Computed properties of CsGaCuAs2 (P-4m2)

CsGaCuAs2 was built from RbScCuN2 (P-4m2; itself a randomly generated crystal) by replacing Sc by Ga, then replacing N by As, then replacing Rb by Cs.

Method
The geometry is from LDA (Quantum ESPRESSO, 50 Ry cutoff) under symmetry constraints. Values from the machine-learned potential PET-OMAD-S follow a separate relaxation.

Computing times, on virtual CPUs of a shared server
Method | k-points | One run
LDA (Quantum ESPRESSO) | 9×9×4 | 2 min on 4 CPUs
MS2 (GPAW) | 9×9×4 | not given
PET-OMAD-S | n/a | under 1 s on 1 CPU
One run is the wall time to compute the 5-atom cell from scratch, at fixed geometry with those k-points, plus any analysis of its bands, orbitals and charges, which differs between methods.

A machine-learned potential finds that this structure, once disturbed, distorts and gains at least 109 meV per atom. The density of states is a broadened average over interpolated bands, and can be 20% or more from the value at the Fermi level itself. The orbitals' densities at the program's own Fermi level add up to more than the LDA density of states. Two such values in three are over 10% too low, and some by half.

Properties
Method | Formation energy (eV/atom) | Volume per atom (Å³) | Density of states at E_F (states/eV per atom)
LDA | −0.188 | 26.00 | 0.22
PET-OMAD-S | −0.200 | 26.82 | n/a

It has no band gap in LDA.

Stability
At 0 K, PET-OMAD-S finds it unstable against strain.

Structure
The crystal is tetragonal (P-4m2). Its primitive cell in POSCAR format:
CsGaCuAs2
1.0
0 2.7381 -2.7381
0 2.7381 2.7381
8.6705 0 0
As Ga Cu Cs
2 1 1 1
Direct
0.5 0 0.8226
0 0.5 0.1774
0.5 0.5 0
0 0 0
0 0 0.5